Relaxed structures: MgS/MgS0.625Se0.125Te0.25 on GaAs(001)

Each layer is strained to the substrate's lattice, and an alloy is one quasirandom cell.

Bulk MgS0.625Se0.125Te0.25, strained in its (001) plane (16 Mg, 10 S, 2 Se and 4 Te atoms), relaxed in r2SCAN+rVV10:
32
Lattice="7.9917 0 0 0 7.9917 0 0 0 12.3216" pbc="T T T"
Mg 0.198 3.937 0.708
Mg 3.823 3.826 0.82
Mg 0.003 0.062 0.91
Mg 3.994 0.165 1.008
S 1.974 0.034 2.378
S 6.014 0.032 2.404
S 1.977 3.964 2.38
Te 6.032 3.977 2.371
Mg 1.988 1.995 3.82
Mg 1.998 5.998 3.765
Mg 5.999 1.843 4.036
Mg 5.994 6.16 3.991
S 0.074 1.959 5.325
S 3.919 1.963 5.321
S 0.078 6.036 5.311
S 3.917 6.034 5.31
Mg 0.109 3.992 6.68
Mg 3.883 3.997 6.698
Mg 0.171 0.008 6.784
Mg 3.82 0.003 6.791
S 1.986 0.046 8.392
Te 5.998 0.069 8.404
Se 1.984 3.924 8.398
Te 6.001 3.94 8.393
Mg 1.885 6.053 9.781
Mg 1.997 1.899 10.028
Mg 6.104 5.994 10.106
Mg 5.992 2.008 10.336
S 0.085 1.944 11.624
S 3.911 1.941 11.628
Te 3.897 6.047 11.62
Se 0.099 6.05 11.626

A superlattice of the two layers (48 Mg, 41 S, 2 Se and 5 Te atoms), relaxed in r2SCAN:
96
Lattice="7.9917 0 0 0 7.9917 0 0 0 35.3911" pbc="T T T"
Mg 0.003 4.016 0.612
Mg 3.994 4.008 0.595
Mg 3.966 7.984 0.649
Mg 0.031 7.976 0.667
S 2.003 4.005 2.039
S 5.99 4.005 2.028
S 5.989 7.986 2.043
S 2.003 7.986 2.1
Mg 2 2.015 3.48
Mg 5.993 2.003 3.459
Mg 2.002 5.979 3.495
Mg 5.991 5.991 3.473
S 4.002 2.002 4.896
S 7.986 2.002 4.892
S 4.002 5.99 4.907
S 7.986 5.99 4.901
Mg -0.001 0.003 6.319
Mg 3.997 0.003 6.323
Mg 3.999 3.993 6.328
Mg 7.99 3.994 6.324
S 1.998 0.001 7.746
S 5.995 0.001 7.747
S 1.998 3.994 7.745
S 5.995 3.994 7.746
Mg 1.998 1.999 9.173
Mg 5.995 2.001 9.17
Mg 1.998 5.992 9.171
Mg 5.995 5.99 9.167
S 3.999 2.005 10.593
S 7.989 2.005 10.594
S 3.999 5.985 10.592
S 7.989 5.985 10.592
Mg 4.011 -0.001 12.002
Mg 3.998 3.995 12.032
Mg 7.99 3.996 12.032
Mg 7.978 7.99 12.003
S 1.998 0 13.391
S 5.994 0 13.444
S 1.998 3.994 13.459
S 5.994 3.994 13.465
Mg 1.998 1.961 14.843
Mg 1.999 6.031 14.841
Mg 5.994 1.99 14.885
Mg 5.993 6 14.885
S 0.021 1.955 16.292
S 3.975 1.954 16.29
S 0.021 6.037 16.286
S 3.975 6.036 16.283
Mg 0.141 3.998 17.629
Mg 3.853 3.997 17.631
Mg 4.008 7.989 17.801
Mg 7.979 7.99 17.802
S 1.998 4.003 19.208
S 1.999 7.984 19.211
Te 5.992 4.008 19.284
S 5.991 7.986 19.276
Mg 2.004 1.993 20.629
Mg 1.997 5.998 20.656
Mg 5.983 1.832 20.887
Mg 5.991 6.166 20.917
S 0.083 1.959 22.159
S 3.907 1.957 22.191
S 0.084 6.035 22.216
S 3.907 6.034 22.22
Mg 0.102 3.97 23.567
Mg 3.886 3.985 23.592
Mg 0.177 0.032 23.665
Mg 3.812 0.012 23.692
S 1.98 0.053 25.295
Te 6.003 0.065 25.305
Se 1.982 3.925 25.291
Te 6.002 3.932 25.3
Mg 1.889 6.055 26.685
Mg 2.001 1.906 26.935
Mg 6.113 5.991 27.022
Mg 5.989 2 27.255
S 0.093 1.952 28.54
Te 3.897 6.042 28.535
Se 0.109 6.053 28.545
S 3.905 1.939 28.554
Mg 0.212 3.94 29.961
Mg 3.796 3.828 30.074
Mg 0.027 0.072 30.154
Mg 3.983 0.156 30.26
S 6.024 0.038 31.637
Te 6.028 3.971 31.588
S 1.976 0.043 31.668
S 1.97 3.96 31.667
Mg 1.975 1.997 33.145
Mg 1.996 6.001 33.066
Mg 5.999 6.149 33.204
Mg 6.012 1.855 33.268
S 0.031 1.973 34.642
S 3.964 1.974 34.603
S 0.036 6.024 34.577
S 3.964 6.024 34.565
